Relaxed structures from a DFT study of aniline adsorbed on α-quartz SiO2(0001) with 9.7 geminal silanols per nm²

They can include metastable forms and reference structures, such as a clean host or a free molecule. Learned potentials proposed many of the starting structures, and made any amorphous part.

A slab (C6H35NO84Si35), relaxed in r2SCAN+rVV10 with the first 56 atoms held:
161
Lattice="12.8783 0 0 -6.4392 11.153 0 0 0 30" pbc="T T F"
O 4.898 0.035 5
H 0.004 0.703 5.009
O 0.299 1.628 5
H 8.283 2.296 5.009
O 8.578 3.221 5
H 3.683 3.89 5.009
O 3.978 4.815 5
H -0.916 5.483 5.009
O -0.621 6.408 5
H 7.363 7.076 5.009
O 7.658 8.001 5
H 2.764 8.669 5.009
O 3.058 9.595 5
H -1.836 10.263 5.009
H 6.634 0.006 5.192
H 2.035 1.599 5.192
H 10.314 3.192 5.192
H 5.714 4.786 5.192
H 1.115 6.379 5.192
H -3.485 7.972 5.192
H 4.794 9.565 5.192
O 7.541 0.274 5.441
O 2.942 1.867 5.441
O -1.658 3.46 5.441
O 6.621 5.053 5.441
O 2.022 6.647 5.441
O -2.578 8.24 5.441
O 5.701 9.833 5.441
Si 4.106 0.968 6.098
Si -0.493 2.562 6.098
Si 7.786 4.155 6.098
Si 3.187 5.748 6.098
Si -1.413 7.341 6.098
Si 6.866 8.935 6.098
Si 2.267 10.528 6.098
O 9.677 0.513 6.697
O 5.077 2.107 6.697
O 0.478 3.7 6.697
O 8.757 5.293 6.697
O 4.157 6.887 6.697
O -0.442 8.48 6.697
O -5.042 10.073 6.697
O -0.869 1.538 7.291
O 7.41 3.131 7.291
O 2.81 4.724 7.291
O -1.789 6.317 7.291
O 6.49 7.911 7.291
O 1.891 9.504 7.291
O -2.709 11.097 7.291
Si 10.744 0.739 7.89
Si 6.144 2.333 7.89
Si 1.545 3.926 7.89
Si -3.054 5.519 7.89
Si 5.224 7.113 7.89
Si 0.625 8.706 7.89
Si -3.974 10.299 7.89
O 6.607 0.912 8.486
O 2.025 2.513 8.497
O 10.326 4.096 8.455
O 5.684 5.692 8.494
O 1.102 7.298 8.512
O -3.509 8.875 8.483
O 4.778 10.469 8.474
O 10.057 1.568 9.089
O 5.466 3.165 9.098
O 0.861 4.766 9.089
O 9.149 6.344 9.099
O 4.539 7.945 9.093
O -0.065 9.55 9.091
O -4.639 11.142 9.099
Si 1.761 1.481 9.712
Si 10.02 3.071 9.664
Si 5.409 4.657 9.706
Si 0.827 6.252 9.715
Si -3.778 7.842 9.696
Si 4.497 9.441 9.686
Si -0.101 11.041 9.706
O 8.552 3.317 10.278
O 4.908 0.119 10.422
O 0.3 1.688 10.377
O 3.955 4.843 10.384
O -0.63 6.463 10.384
O 7.636 8.031 10.353
O 3.046 9.651 10.36
O 7.493 0.13 10.812
O 2.895 1.724 10.842
O -1.744 3.289 10.811
O 6.544 4.898 10.834
O -2.639 8.086 10.817
O 5.64 9.678 10.803
O 1.961 6.459 10.852
Si 7.873 4.216 11.434
Si 4.189 1.051 11.538
Si -0.437 2.624 11.472
Si 3.247 5.751 11.521
Si -1.342 7.405 11.49
Si 6.934 8.983 11.456
Si 2.348 10.595 11.472
O 8.935 5.318 11.945
O -4.857 10.07 11.935
O 9.86 0.534 11.975
O 0.596 3.752 11.972
O 4.324 6.833 12.042
O -0.271 8.497 11.999
O 5.238 2.137 12.099
O 7.502 3.318 12.716
O 3.695 0.201 12.824
O -0.869 1.793 12.791
O 2.787 4.894 12.815
O -1.807 6.582 12.802
O 6.478 8.172 12.776
O 1.905 9.764 12.784
Si 10.762 0.884 13.274
Si 6.248 2.494 13.324
Si 1.472 4.082 13.295
Si -3.062 5.669 13.26
Si 5.256 7.247 13.3
Si 0.653 8.867 13.279
Si -3.991 10.425 13.259
O 6.962 1.223 14.028
O -2.328 4.421 13.982
O 6.036 6.047 14.046
O 1.388 7.628 14.011
O -3.275 9.178 13.995
O 5.067 10.78 13.975
H 1.621 1.891 14.072
O 1.972 2.802 14.133
H -3.678 8.297 14.139
O 1.455 0.139 14.234
H 6.547 0.353 14.207
H 10.147 3.548 14.16
O 0.586 5.091 14.239
H 5.712 5.123 14.195
H 7.916 6.363 14.241
H 0.978 6.746 14.155
H 4.661 9.907 14.157
H -5.935 11.065 14.192
H 8.884 1.562 14.287
O 9.839 1.763 14.298
H -0.366 4.888 14.271
O 8.875 6.555 14.261
H 3.371 7.974 14.269
O 4.327 8.16 14.296
H -1.202 9.604 14.33
O -0.25 9.79 14.282
O 5.521 3.495 14.367
H 4.916 3.158 15.113
H 3.081 2.597 15.993
H 2.862 0.262 16.151
N 4.021 2.66 16.371
C 3.837 0.235 16.624
C 4.534 1.421 16.839
H -2.604 9.263 16.855
C -2.053 10.179 17.032
H 4.069 3.392 17.068
C 5.784 1.387 17.456
H 6.337 2.309 17.598
C -0.813 10.142 17.656
C 6.32 0.175 17.866
H -0.386 9.197 17.966
H 7.293 0.158 18.342

A slab (C6H35NO84Si35), relaxed in r2SCAN+rVV10 with the first 56 atoms held:
161
Lattice="12.8783 0 0 -6.4392 11.153 0 0 0 30" pbc="T T F"
O 4.898 0.035 5
H 0.004 0.703 5.009
O 0.299 1.628 5
H 8.283 2.296 5.009
O 8.578 3.221 5
H 3.683 3.89 5.009
O 3.978 4.815 5
H -0.916 5.483 5.009
O -0.621 6.408 5
H 7.363 7.076 5.009
O 7.658 8.001 5
H 2.764 8.669 5.009
O 3.058 9.595 5
H -1.836 10.263 5.009
H 6.634 0.006 5.192
H 2.035 1.599 5.192
H 10.314 3.192 5.192
H 5.714 4.786 5.192
H 1.115 6.379 5.192
H -3.485 7.972 5.192
H 4.794 9.565 5.192
O 7.541 0.274 5.441
O 2.942 1.867 5.441
O -1.658 3.46 5.441
O 6.621 5.053 5.441
O 2.022 6.647 5.441
O -2.578 8.24 5.441
O 5.701 9.833 5.441
Si 4.106 0.968 6.098
Si -0.493 2.562 6.098
Si 7.786 4.155 6.098
Si 3.187 5.748 6.098
Si -1.413 7.341 6.098
Si 6.866 8.935 6.098
Si 2.267 10.528 6.098
O 9.677 0.513 6.697
O 5.077 2.107 6.697
O 0.478 3.7 6.697
O 8.757 5.293 6.697
O 4.157 6.887 6.697
O -0.442 8.48 6.697
O -5.042 10.073 6.697
O -0.869 1.538 7.291
O 7.41 3.131 7.291
O 2.81 4.724 7.291
O -1.789 6.317 7.291
O 6.49 7.911 7.291
O 1.891 9.504 7.291
O -2.709 11.097 7.291
Si 10.744 0.739 7.89
Si 6.144 2.333 7.89
Si 1.545 3.926 7.89
Si -3.054 5.519 7.89
Si 5.224 7.113 7.89
Si 0.625 8.706 7.89
Si -3.974 10.299 7.89
O 6.621 0.924 8.512
O 2.011 2.502 8.484
O 10.298 4.097 8.476
O 5.687 5.692 8.486
O 1.106 7.293 8.497
O -3.474 8.877 8.458
O 4.765 10.471 8.493
O 10.059 1.571 9.092
O 5.454 3.177 9.09
O 0.881 4.769 9.1
O 9.136 6.348 9.088
O 4.545 7.944 9.098
O -0.059 9.546 9.089
O -4.65 11.125 9.099
Si 1.741 1.469 9.696
Si 10.017 3.066 9.687
Si 5.419 4.668 9.707
Si 0.841 6.261 9.712
Si -3.78 7.851 9.666
Si 4.489 9.437 9.705
Si -0.094 11.031 9.715
O 7.63 8.094 10.282
O 4.888 0.089 10.383
O 0.278 1.659 10.354
O 8.564 3.276 10.358
O 3.988 4.898 10.421
O -0.62 6.469 10.375
O 3.035 9.623 10.382
O 2.88 1.712 10.819
O -1.721 3.301 10.806
O 6.573 4.907 10.813
O 1.975 6.503 10.843
O -2.666 8.066 10.814
O 5.623 9.678 10.833
O 7.478 0.086 10.852
Si 6.951 8.996 11.436
Si 4.177 1.03 11.49
Si -0.426 2.606 11.46
Si 7.868 4.219 11.472
Si 3.269 5.829 11.538
Si -1.357 7.402 11.472
Si 2.326 10.53 11.519
O 0.658 3.695 11.942
O -4.864 10.097 11.945
O 9.841 0.459 12.041
O 5.248 2.122 11.999
O 8.942 5.309 11.975
O -0.325 8.531 11.973
O 4.319 6.915 12.098
O 6.576 8.105 12.722
O 3.713 0.206 12.802
O -0.88 1.789 12.777
O 7.426 3.385 12.782
O 2.776 4.979 12.824
O -1.786 6.568 12.79
O 1.867 9.672 12.814
Si 10.774 0.867 13.3
Si 6.174 2.49 13.279
Si 1.53 4.048 13.262
Si -3.034 5.66 13.274
Si 5.329 7.268 13.325
Si 0.554 8.857 13.295
Si -3.981 10.445 13.26
O 6.907 1.25 14.011
O 2.249 2.799 13.992
O -2.29 4.403 13.976
O 6.054 5.993 14.014
O -3.246 9.196 13.98
O 5.11 10.815 14.044
H 1.844 1.92 14.138
H 0.702 6.667 14.07
O 1.061 7.574 14.124
H 6.498 0.367 14.155
H 10.181 3.53 14.157
H -0.409 4.688 14.201
O 0.541 4.912 14.245
H 5.639 5.125 14.199
H -3.65 8.323 14.158
O -0.331 9.863 14.243
H 4.779 9.897 14.204
H -5.88 11.136 14.245
O 1.518 0.177 14.264
H 8.892 1.595 14.272
O 9.848 1.781 14.298
H 4.323 3.227 14.335
O 5.274 3.415 14.282
H 7.966 6.338 14.283
O 8.921 6.54 14.296
H -1.283 9.662 14.272
O 4.597 8.248 14.383
H 4.001 7.877 15.119
H 2.173 7.243 15.996
H 1.946 4.908 16.19
N 3.115 7.308 16.37
C 2.93 4.883 16.644
C 3.635 6.07 16.832
H 2.927 2.76 16.898
C 3.484 3.676 17.054
H 3.154 8.032 17.076
C 4.897 6.037 17.425
H 5.455 6.959 17.546
C 4.735 3.642 17.655
C 5.437 4.828 17.838
H 5.166 2.699 17.968
H 6.419 4.813 18.296

A slab (C6H35NO84Si35), relaxed in r2SCAN+rVV10 with the first 56 atoms held:
161
Lattice="12.8783 0 0 -6.4392 11.153 0 0 0 30" pbc="T T F"
O 4.898 0.035 5
H 0.004 0.703 5.009
O 0.299 1.628 5
H 8.283 2.296 5.009
O 8.578 3.221 5
H 3.683 3.89 5.009
O 3.978 4.815 5
H -0.916 5.483 5.009
O -0.621 6.408 5
H 7.363 7.076 5.009
O 7.658 8.001 5
H 2.764 8.669 5.009
O 3.058 9.595 5
H -1.836 10.263 5.009
H 6.634 0.006 5.192
H 2.035 1.599 5.192
H 10.314 3.192 5.192
H 5.714 4.786 5.192
H 1.115 6.379 5.192
H -3.485 7.972 5.192
H 4.794 9.565 5.192
O 7.541 0.274 5.441
O 2.942 1.867 5.441
O -1.658 3.46 5.441
O 6.621 5.053 5.441
O 2.022 6.647 5.441
O -2.578 8.24 5.441
O 5.701 9.833 5.441
Si 4.106 0.968 6.098
Si -0.493 2.562 6.098
Si 7.786 4.155 6.098
Si 3.187 5.748 6.098
Si -1.413 7.341 6.098
Si 6.866 8.935 6.098
Si 2.267 10.528 6.098
O 9.677 0.513 6.697
O 5.077 2.107 6.697
O 0.478 3.7 6.697
O 8.757 5.293 6.697
O 4.157 6.887 6.697
O -0.442 8.48 6.697
O -5.042 10.073 6.697
O -0.869 1.538 7.291
O 7.41 3.131 7.291
O 2.81 4.724 7.291
O -1.789 6.317 7.291
O 6.49 7.911 7.291
O 1.891 9.504 7.291
O -2.709 11.097 7.291
Si 10.744 0.739 7.89
Si 6.144 2.333 7.89
Si 1.545 3.926 7.89
Si -3.054 5.519 7.89
Si 5.224 7.113 7.89
Si 0.625 8.706 7.89
Si -3.974 10.299 7.89
O 6.611 0.914 8.487
O 2.022 2.51 8.492
O 10.326 4.096 8.455
O 5.684 5.692 8.496
O 1.102 7.297 8.511
O -3.507 8.874 8.478
O 4.774 10.471 8.482
O 10.053 1.569 9.087
O 5.464 3.166 9.097
O 0.866 4.766 9.091
O 9.149 6.345 9.1
O 4.543 7.947 9.095
O -0.064 9.55 9.091
O -4.639 11.138 9.101
Si 1.755 1.479 9.707
Si 10.016 3.071 9.662
Si 5.409 4.657 9.708
Si 0.831 6.252 9.715
Si -3.774 7.844 9.694
Si 4.502 9.441 9.695
Si -0.097 11.041 9.706
O 8.55 3.32 10.279
O 4.909 0.119 10.416
O 0.292 1.681 10.366
O 3.956 4.846 10.386
O -0.628 6.455 10.383
O 7.646 8.042 10.359
O 3.053 9.643 10.379
O 7.497 0.125 10.813
O 2.889 1.723 10.837
O -1.749 3.286 10.81
O 6.542 4.895 10.838
O -2.63 8.09 10.809
O 5.649 9.682 10.807
O 1.965 6.465 10.851
Si 7.871 4.214 11.439
Si 4.189 1.057 11.526
Si -0.439 2.619 11.462
Si 3.249 5.755 11.525
Si -1.339 7.402 11.484
Si 6.943 8.988 11.466
Si 2.348 10.591 11.483
O 0.6 3.746 11.949
O 9.861 0.528 11.988
O 8.928 5.319 11.954
O -0.262 8.489 11.991
O -4.853 10.075 11.96
O 5.239 2.148 12.074
O 4.327 6.829 12.055
O 7.504 3.308 12.717
O 3.707 0.216 12.822
O -0.865 1.794 12.787
O 2.776 4.897 12.814
O -1.81 6.587 12.798
O 6.485 8.169 12.778
O 1.89 9.772 12.799
Si 10.771 0.885 13.281
Si 6.237 2.494 13.313
Si 1.456 4.087 13.28
Si -3.067 5.679 13.264
Si 5.262 7.251 13.31
Si 0.642 8.864 13.283
Si -3.974 10.438 13.273
O 6.921 1.213 14.031
O -2.327 4.431 13.985
O 1.369 7.632 14.034
O -3.23 9.196 13.997
O 5.076 10.79 13.992
H 6.511 0.331 14.148
H 1.626 1.899 14.091
O 1.945 2.822 14.144
O 6.043 6.055 14.059
H 10.152 3.557 14.162
H -0.403 4.89 14.229
O 0.549 5.099 14.203
H 5.706 5.141 14.23
H 0.958 6.746 14.152
H -3.636 8.321 14.167
H -1.252 9.576 14.248
H 4.675 9.91 14.161
H -5.895 11.076 14.244
O 1.494 0.15 14.267
H 8.895 1.574 14.286
O 9.848 1.774 14.299
H 7.922 6.381 14.262
O 8.881 6.573 14.265
H 3.397 7.969 14.323
O 4.343 8.192 14.286
O -0.298 9.772 14.272
O 5.51 3.494 14.351
H 4.895 3.181 15.091
H 2.999 2.825 16
H 2.145 5.011 16.068
N 3.908 3.035 16.399
C 3.033 5.301 16.617
H 2.433 7.345 16.796
C 4.006 4.349 16.918
H 4.201 2.319 17.05
C 3.196 6.614 17.038
C 5.135 4.722 17.645
C 4.321 6.989 17.762
H 5.901 3.985 17.862
C 5.284 6.035 18.068
H 4.447 8.016 18.083
H 6.166 6.315 18.631

A slab (C6H35NO84Si35), relaxed in r2SCAN+rVV10 with the first 56 atoms held:
161
Lattice="12.8783 0 0 -6.4392 11.153 0 0 0 30" pbc="T T F"
O 4.898 0.035 5
H 0.004 0.703 5.009
O 0.299 1.628 5
H 8.283 2.296 5.009
O 8.578 3.221 5
H 3.683 3.89 5.009
O 3.978 4.815 5
H -0.916 5.483 5.009
O -0.621 6.408 5
H 7.363 7.076 5.009
O 7.658 8.001 5
H 2.764 8.669 5.009
O 3.058 9.595 5
H -1.836 10.263 5.009
H 6.634 0.006 5.192
H 2.035 1.599 5.192
H 10.314 3.192 5.192
H 5.714 4.786 5.192
H 1.115 6.379 5.192
H -3.485 7.972 5.192
H 4.794 9.565 5.192
O 7.541 0.274 5.441
O 2.942 1.867 5.441
O -1.658 3.46 5.441
O 6.621 5.053 5.441
O 2.022 6.647 5.441
O -2.578 8.24 5.441
O 5.701 9.833 5.441
Si 4.106 0.968 6.098
Si -0.493 2.562 6.098
Si 7.786 4.155 6.098
Si 3.187 5.748 6.098
Si -1.413 7.341 6.098
Si 6.866 8.935 6.098
Si 2.267 10.528 6.098
O 9.677 0.513 6.697
O 5.077 2.107 6.697
O 0.478 3.7 6.697
O 8.757 5.293 6.697
O 4.157 6.887 6.697
O -0.442 8.48 6.697
O -5.042 10.073 6.697
O -0.869 1.538 7.291
O 7.41 3.131 7.291
O 2.81 4.724 7.291
O -1.789 6.317 7.291
O 6.49 7.911 7.291
O 1.891 9.504 7.291
O -2.709 11.097 7.291
Si 10.744 0.739 7.89
Si 6.144 2.333 7.89
Si 1.545 3.926 7.89
Si -3.054 5.519 7.89
Si 5.224 7.113 7.89
Si 0.625 8.706 7.89
Si -3.974 10.299 7.89
O 6.616 0.914 8.486
O 2.021 2.508 8.487
O 10.315 4.097 8.466
O 5.693 5.693 8.491
O 1.101 7.293 8.499
O -3.505 8.877 8.486
O 4.774 10.471 8.482
O 10.056 1.569 9.089
O 5.465 3.166 9.097
O 0.866 4.764 9.092
O 9.147 6.348 9.098
O 4.544 7.946 9.096
O -0.06 9.548 9.093
O -4.647 11.138 9.098
Si 1.751 1.48 9.704
Si 10.014 3.068 9.673
Si 5.414 4.66 9.702
Si 0.83 6.254 9.707
Si -3.775 7.845 9.698
Si 4.503 9.441 9.696
Si -0.094 11.041 9.704
O 8.549 3.301 10.302
O 4.908 0.121 10.403
O 0.294 1.695 10.372
O 3.959 4.859 10.37
O -0.627 6.462 10.374
O 7.647 8.046 10.368
O 3.054 9.643 10.379
O 7.496 0.122 10.817
O 2.888 1.722 10.829
O -1.748 3.289 10.818
O 6.546 4.894 10.835
O 1.967 6.48 10.836
O -2.634 8.083 10.82
O 5.649 9.683 10.81
Si 4.182 1.049 11.516
Si -0.433 2.633 11.472
Si 7.865 4.207 11.451
Si 3.255 5.775 11.504
Si -1.338 7.396 11.485
Si 6.941 8.992 11.474
Si 2.347 10.586 11.486
O 9.86 0.523 11.993
O 0.594 3.769 11.963
O 8.931 5.303 11.965
O 4.334 6.855 12.024
O -0.269 8.49 11.997
O -4.86 10.079 11.979
O 5.227 2.145 12.066
O 7.472 3.322 12.739
O 3.716 0.188 12.801
O -0.858 1.794 12.791
O 2.796 4.926 12.798
O -1.794 6.564 12.794
O 6.484 8.174 12.788
O 1.892 9.758 12.799
Si 10.778 0.881 13.28
Si 6.218 2.474 13.308
Si 1.512 4.063 13.271
Si -3.05 5.659 13.267
Si 5.255 7.252 13.297
Si 0.65 8.842 13.285
Si -3.956 10.42 13.281
O 6.919 1.191 14.001
O 2.119 2.761 13.986
O -2.318 4.412 13.993
O 6.034 6.045 14.035
O 1.399 7.6 13.999
O -3.209 9.169 13.99
O 5.086 10.78 13.984
H 1.694 1.892 14.094
H -3.616 8.291 14.148
H 6.484 0.335 14.181
H 10.155 3.542 14.175
H 5.68 5.147 14.224
H 0.997 6.721 14.166
H -1.243 9.575 14.227
H 4.675 9.91 14.166
O 1.516 0.097 14.316
H 8.902 1.561 14.293
O 9.855 1.761 14.306
H -0.328 4.824 14.287
O 0.626 5.015 14.274
H 7.942 6.373 14.257
O 8.9 6.562 14.267
H 3.37 7.965 14.273
O 4.324 8.159 14.295
O -0.283 9.722 14.307
H -5.877 11.047 14.253
O 5.469 3.474 14.351
H 4.854 3.139 15.024
H 3.068 0.227 16.115
N 4.071 0.319 16.171
H -1.902 10.615 16.424
H 2.728 2.583 16.503
C 4.555 1.473 16.764
C 3.754 2.622 16.85
H 6.514 0.667 17.139
C 5.881 1.545 17.211
C 4.274 3.803 17.368
H 3.637 4.678 17.424
C 6.386 2.729 17.723
C 5.592 3.87 17.804
H 7.416 2.763 18.058
H 5.994 4.794 18.2
